Relaxed surfaces of YIrO4 (P21/c)

Miller indices refer to the conventional cell with roughly a = 7.6 Å, b = 5.4 Å, c = 7.4 Å, beta = 99.1°. A slab's termination, or an adsorbate's site, needn't be the most stable one. Unless it was free, the lattice is the bulk crystal's, which may come from another functional.

A (100) slab with H2O added as an adsorbate (2 H, 8 Ir, 33 O and 8 Y atoms), relaxed in r2SCAN with the first 20 atoms held:
51
Lattice="5.334 7.3354 0 -5.334 7.3354 0 0 0 21.0667" pbc="T T F"
O -0.063 4.781 6.439
O -2.613 8.453 6.44
O 2.722 8.452 6.439
O -0.063 12.116 6.438
O 0.074 0.706 6.912
O -2.747 4.372 6.908
O 2.586 4.374 6.91
O 0.072 8.042 6.912
Y 1.229 2.687 6.999
Y -3.905 6.352 6.995
Y 1.428 6.355 6.994
Y 1.228 10.023 6.998
O -0.707 2.857 8.04
Ir -1.199 4.737 7.994
O -1.969 6.525 8.037
O 3.364 6.525 8.035
Ir -1.479 8.405 7.996
Ir 3.856 8.404 7.995
O -0.707 10.194 8.042
Ir -1.198 12.072 7.995
O 0.552 12.718 8.849
O 0.552 5.38 8.866
O -3.22 9.049 8.873
O 2.118 9.082 8.875
O -0.556 0.794 9.7
O -2.139 4.442 9.689
O 3.23 4.462 9.704
O -0.543 8.097 9.689
O 0.718 3.314 10.526
O -3.368 6.968 10.53
O 1.978 6.987 10.475
O 0.652 10.638 10.54
Ir 1.449 12.431 10.541
Ir 1.484 5.106 10.56
Ir -4.132 8.771 10.575
Ir 1.183 8.766 10.559
Y -1.232 3.48 11.55
O -0.096 5.455 11.628
Y -1.438 7.138 11.57
Y 3.868 7.184 11.587
O -2.562 9.145 11.638
O -0.101 12.87 11.565
O 2.716 9.152 11.68
Y -1.217 10.866 11.732
O 0.062 1.404 12.128
O 2.587 5.099 12.139
O -2.8 4.98 12.165
O 0.11 8.609 12.152
H 1.155 11.474 13.211
H 0.726 9.977 13.323
O 0.425 10.887 13.512

A (100) slab (8 Ir, 32 O and 8 Y atoms), relaxed in r2SCAN with the first 20 atoms held:
48
Lattice="5.334 7.3354 0 -5.334 7.3354 0 0 0 21.0667" pbc="T T F"
O -0.063 4.781 6.439
O -2.613 8.453 6.44
O 2.722 8.452 6.439
O -0.063 12.116 6.438
O 0.074 0.706 6.912
O -2.747 4.372 6.908
O 2.586 4.374 6.91
O 0.072 8.042 6.912
Y 1.229 2.687 6.999
Y -3.905 6.352 6.995
Y 1.428 6.355 6.994
Y 1.228 10.023 6.998
O -0.707 2.857 8.04
Ir -1.199 4.737 7.994
O -1.969 6.525 8.037
O 3.364 6.525 8.035
Ir -1.479 8.405 7.996
Ir 3.856 8.404 7.995
O -0.707 10.194 8.042
Ir -1.198 12.072 7.995
O 0.546 5.393 8.872
O -3.221 9.059 8.876
O 2.112 9.059 8.875
O 0.546 12.727 8.872
O -0.556 0.782 9.695
O -2.124 4.451 9.692
O 3.212 4.451 9.692
O -0.557 8.118 9.695
O 0.695 3.317 10.527
O -3.376 6.984 10.53
O 1.959 6.984 10.53
O 0.695 10.652 10.527
Ir 1.468 5.106 10.572
Ir -4.147 8.773 10.573
Ir 1.187 8.773 10.572
Ir 1.467 12.441 10.573
Y -1.24 3.488 11.569
Y -1.439 7.156 11.573
Y 3.895 7.156 11.572
Y -1.24 10.822 11.569
O -0.085 5.468 11.654
O -2.598 9.136 11.658
O 2.737 9.136 11.658
O -0.085 12.803 11.656
O 0.052 1.392 12.129
O -2.733 5.059 12.129
O 2.6 5.057 12.128
O 0.052 8.727 12.129
